Relaxed structures: P6/mmm YB2(10-11) on Pm-3m LaCd(111)

5 cells of YB2(10-11) on 3 of LaCd(111), with [1-543] along [1-21]; the film is strained by +0.5% and −0.4% in the plane and +0.1% along its normal. The learned potential PET-MAD placed the film on the substrate, for up to three pairs of terminations. DFT then relaxed up to 6 Å on each side of the interface, with the rest of the substrate held and the rest of the film rigid, and the same atoms of each slab alone.

The interface (60 B, 18 Cd, 18 La and 30 Y atoms), relaxed in r2SCAN+rVV10:
126
Lattice="0 9.5659 0 -8.2843 -4.7829 0 0 0 40.32" pbc="T T F"
La -5.525 -0.008 7.401
La -2.764 4.775 7.401
La -0.002 9.558 7.401
Cd -5.524 3.183 8.397
Cd -0.002 3.183 8.397
Cd -2.763 7.966 8.397
La -2.761 1.592 9.483
La -5.522 6.375 9.483
La 0.001 6.375 9.483
Cd -5.526 0 10.598
Cd -0.003 0 10.598
Cd -2.764 4.783 10.598
La -2.768 -1.597 11.751
La -5.53 3.186 11.751
La -0.007 3.186 11.751
Cd -5.523 -3.189 12.852
Cd -2.761 1.594 12.852
Cd 0 6.377 12.852
La -5.523 0 13.979
La 0 0 13.979
La -2.761 4.783 13.979
Cd -2.801 -1.609 14.927
Cd -5.438 3.13 15.215
Cd -0.02 3.311 15.22
La -8.281 1.753 16.15
La -2.645 1.536 16.156
La -5.639 6.308 16.23
Cd -5.585 0.174 17.313
Cd -2.656 4.657 17.283
Cd -0.027 -0.011 17.782
La -3.298 -1.903 18.068
La -8.226 -1.094 18.881
La -5.077 3.025 18.862
Cd -2.647 0.859 19.305
Cd -0.577 6.886 19.311
Cd -6.025 -3.459 19.386
B -2.417 -1.374 21.129
B -7.338 -2.318 21.212
Y -5.06 -0.95 21.194
Y -0.094 -0.034 21.197
B -4.042 1.571 21.194
B -5.696 4.398 21.211
B -0.677 5.309 21.184
Y -3.373 5.684 21.198
Y -6.731 1.84 21.42
Y -1.79 2.839 21.417
B -7.689 -0.626 21.779
B -2.74 0.348 21.828
B -4.402 3.241 21.78
B -1.081 7.043 21.826
B -6.062 -3.481 21.876
B -5.055 -2.9 23.264
B -6.69 -0.059 23.272
B -1.738 0.907 23.266
B -3.41 3.829 23.272
B -0.1 7.631 23.269
Y -7.754 -2.55 23.693
Y -2.779 -1.589 23.656
Y -4.427 1.284 23.673
Y -6.097 4.147 23.693
Y -1.118 5.117 23.668
B -5.41 -1.197 24.022
B -0.445 -0.242 24.02
B -7.067 1.667 24.048
B -2.098 2.637 24.047
B -3.755 5.503 24.02
B -7.761 -4.465 25.565
B -4.442 -0.637 25.56
B -6.097 2.228 25.566
B -1.134 3.197 25.567
B -2.787 6.062 25.559
Y -5.444 -3.127 25.938
Y -7.1 -0.257 25.938
Y -2.13 0.699 25.938
Y -3.787 3.569 25.938
Y -0.473 7.396 25.938
B -8.099 -2.747 26.322
B -3.129 -1.791 26.322
B -4.785 1.079 26.322
B -6.442 3.949 26.322
B -1.472 4.905 26.322
B -7.124 -2.184 27.851
B -2.154 -1.228 27.851
B -3.811 1.642 27.851
B -5.467 4.512 27.851
B -0.497 5.468 27.851
Y -8.121 -4.673 28.235
Y -4.808 -0.847 28.235
Y -6.465 2.023 28.235
Y -1.494 2.98 28.235
Y -3.151 5.849 28.235
B -5.8 -3.333 28.609
B -7.457 -0.463 28.609
B -2.486 0.493 28.609
B -4.143 3.363 28.609
B -0.829 7.189 28.609
B -4.829 -2.771 30.186
B -6.486 0.099 30.186
B -1.515 1.055 30.186
B -8.143 2.969 30.186
B -3.172 3.925 30.186
Y -7.469 -2.383 30.476
Y -2.499 -1.427 30.476
Y -4.156 1.443 30.476
Y -5.812 4.313 30.476
Y -0.842 5.269 30.476
B -5.187 -1.065 30.914
B -0.216 -0.109 30.914
B -6.844 1.804 30.914
B -1.873 2.761 30.914
B -3.53 5.631 30.914
B -7.436 -4.278 32.451
B -4.123 -0.451 32.451
B -5.779 2.418 32.451
B -0.809 3.375 32.451
B -2.466 6.245 32.451
B -7.785 -2.568 32.922
B -2.815 -1.611 32.922
B -4.471 1.259 32.922
B -6.128 4.128 32.922
B -1.158 5.085 32.922
Y -5.122 -2.941 32.957
Y -6.779 -0.071 32.957
Y -1.808 0.886 32.957
Y -3.465 3.756 32.957
Y -0.151 7.582 32.957

The strained slab of P6/mmm YB2(10-11) alone (60 B and 30 Y atoms), relaxed in r2SCAN+rVV10:
90
Lattice="0 9.5659 0 -8.2843 -4.7829 0 0 0 25.6" pbc="T T F"
B -7.345 -2.313 6.997
B -2.374 -1.357 6.997
Y -5.048 -0.984 6.967
Y -0.078 -0.028 6.967
B -4.031 1.513 6.997
Y -6.705 1.886 6.967
Y -1.735 2.842 6.967
B -5.688 4.383 6.997
B -0.718 5.339 6.997
Y -3.392 5.712 6.967
B -6.05 -3.478 7.483
B -7.707 -0.608 7.483
B -2.736 0.348 7.483
B -4.393 3.218 7.483
B -1.079 7.045 7.483
B -5.007 -2.872 8.985
B -6.664 -0.002 8.985
B -1.693 0.954 8.985
B -3.35 3.824 8.985
B -0.037 7.651 8.985
Y -7.72 -2.524 9.415
Y -2.749 -1.567 9.415
Y -4.406 1.302 9.415
Y -6.063 4.172 9.415
Y -1.092 5.129 9.415
B -5.375 -1.175 9.73
B -0.404 -0.219 9.73
B -7.032 1.695 9.73
B -2.061 2.651 9.73
B -3.718 5.521 9.73
B -7.726 -4.444 11.283
B -4.412 -0.618 11.283
B -6.069 2.252 11.283
B -1.099 3.208 11.283
B -2.756 6.078 11.283
Y -5.41 -3.109 11.653
Y -7.067 -0.239 11.653
Y -2.096 0.718 11.653
Y -3.753 3.587 11.653
Y -0.439 7.414 11.653
B -8.066 -2.729 12.037
B -3.095 -1.772 12.037
B -4.752 1.097 12.037
B -6.409 3.967 12.037
B -1.438 4.924 12.037
B -7.091 -2.166 13.566
B -2.12 -1.209 13.566
B -3.777 1.66 13.566
B -5.434 4.53 13.566
B -0.463 5.487 13.566
Y -8.088 -4.655 13.95
Y -4.774 -0.828 13.95
Y -6.431 2.041 13.95
Y -1.46 2.998 13.95
Y -3.117 5.868 13.95
B -5.766 -3.315 14.324
B -7.423 -0.445 14.324
B -2.453 0.512 14.324
B -4.109 3.381 14.324
B -0.796 7.208 14.324
B -4.795 -2.752 15.901
B -6.452 0.117 15.901
B -1.482 1.074 15.901
B -8.109 2.987 15.901
B -3.139 3.944 15.901
Y -7.436 -2.365 16.191
Y -2.465 -1.408 16.191
Y -4.122 1.462 16.191
Y -5.779 4.331 16.191
Y -0.808 5.288 16.191
B -5.153 -1.047 16.629
B -0.183 -0.09 16.629
B -6.81 1.823 16.629
B -1.84 2.779 16.629
B -3.496 5.649 16.629
B -7.403 -4.259 18.166
B -4.089 -0.433 18.166
B -5.746 2.437 18.166
B -0.775 3.393 18.166
B -2.432 6.263 18.166
B -7.752 -2.549 18.637
B -2.781 -1.593 18.637
B -4.438 1.277 18.637
B -6.095 4.147 18.637
B -1.124 5.104 18.637
Y -5.088 -2.922 18.672
Y -6.745 -0.052 18.672
Y -1.775 0.904 18.672
Y -3.431 3.774 18.672
Y -0.118 7.6 18.672

The interface (60 B, 18 Cd, 18 La and 30 Y atoms), relaxed in r2SCAN+rVV10:
126
Lattice="0 9.5659 0 -8.2843 -4.7829 0 0 0 40.32" pbc="T T F"
Cd -8.28 -1.6 7.235
Cd -5.519 3.183 7.235
Cd -2.758 7.966 7.235
La -2.763 1.587 8.115
La -5.524 6.37 8.115
La -0.001 6.37 8.115
Cd -5.527 -0.004 9.022
Cd -2.765 4.779 9.022
Cd -0.004 9.562 9.022
La -2.767 -1.597 10.374
La -5.528 3.185 10.374
La -0.005 3.186 10.374
Cd -5.527 -3.187 11.427
Cd -2.765 1.596 11.427
Cd -0.004 6.379 11.427
La -5.523 0 12.542
La 0 0 12.542
La -2.761 4.783 12.542
Cd -2.761 -1.594 13.669
Cd -5.523 3.189 13.669
Cd 0 3.189 13.669
La -2.804 1.626 14.839
La -5.546 6.36 14.852
La -0.025 6.37 14.878
Cd -5.482 -0.062 15.796
Cd -0.082 0.059 15.801
Cd -2.752 4.817 15.832
La -5.628 3.141 16.989
La -2.781 -1.586 17.112
La 0 3.186 17.073
Cd -2.736 1.508 18.149
Cd -5.579 -3.12 18.159
Cd -0.282 6.222 18.294
La -5.693 0.492 19.108
La -7.94 4.403 19.103
La -2.878 4.694 19.171
B -7.015 2.318 21.303
Y -6.327 -3.01 21.364
B -5.348 -0.556 21.447
Y -8.085 -0.203 21.43
B -0.39 0.414 21.447
Y -2.999 0.801 21.362
B -2.059 3.275 21.405
B -3.709 6.127 21.393
Y -1.458 7.437 21.42
Y -4.795 3.606 21.468
B -4.078 -1.719 22.006
B -5.713 1.137 21.954
B -0.758 2.096 22.006
B -7.388 4.032 21.953
B -2.413 4.97 21.974
B -8.047 -2.112 23.43
B -3.083 -1.145 23.43
B -4.732 1.715 23.432
B -6.398 4.595 23.43
B -1.422 5.548 23.437
Y -7.437 2.07 23.824
Y -5.787 -0.8 23.886
Y -0.813 0.152 23.887
Y -2.467 3.027 23.869
Y -4.125 5.899 23.86
B -6.75 -3.276 24.188
B -3.441 0.557 24.187
B -5.103 3.417 24.195
B -0.125 4.383 24.195
B -1.78 7.245 24.197
B -5.786 -2.722 25.737
B -7.444 0.165 25.732
B -2.477 1.115 25.737
B -4.127 3.984 25.73
B -0.809 7.801 25.73
Y -3.47 -1.38 26.109
Y -5.127 1.49 26.109
Y -0.156 2.446 26.109
Y -6.784 4.359 26.109
Y -1.813 5.316 26.109
B -6.126 -1.001 26.494
B -1.155 -0.044 26.494
B -7.782 1.869 26.494
B -2.812 2.826 26.494
B -4.469 5.695 26.494
B -5.151 -0.438 28.022
B -0.18 0.519 28.022
B -6.808 2.432 28.022
B -1.837 3.389 28.022
B -3.494 6.258 28.022
Y -6.148 -2.926 28.406
Y -7.805 -0.057 28.406
Y -2.834 0.9 28.406
Y -4.491 3.77 28.406
Y -1.177 7.596 28.406
B -3.826 -1.586 28.78
B -5.483 1.283 28.78
B -0.512 2.24 28.78
B -7.14 4.153 28.78
B -2.169 5.11 28.78
B -7.826 -1.981 30.357
B -2.855 -1.024 30.357
B -4.512 1.846 30.357
B -6.169 4.715 30.357
B -1.198 5.672 30.357
Y -5.496 -0.636 30.647
Y -0.525 0.32 30.647
Y -7.152 2.233 30.647
Y -2.182 3.19 30.647
Y -3.839 6.06 30.647
B -6.527 -3.145 31.086
B -8.184 -0.275 31.086
B -3.213 0.681 31.086
B -4.87 3.551 31.086
B -1.556 7.378 31.086
B -5.463 -2.531 32.622
B -7.12 0.339 32.622
B -2.149 1.295 32.622
B -3.806 4.165 32.622
B -0.492 7.991 32.622
Y -8.119 -2.15 33.128
Y -3.148 -1.194 33.128
B -5.811 -0.821 33.094
B -0.841 0.136 33.094
Y -4.805 1.676 33.128
B -7.468 2.049 33.094
B -2.498 3.005 33.094
Y -6.462 4.546 33.128
Y -1.491 5.502 33.128
B -4.155 5.875 33.094
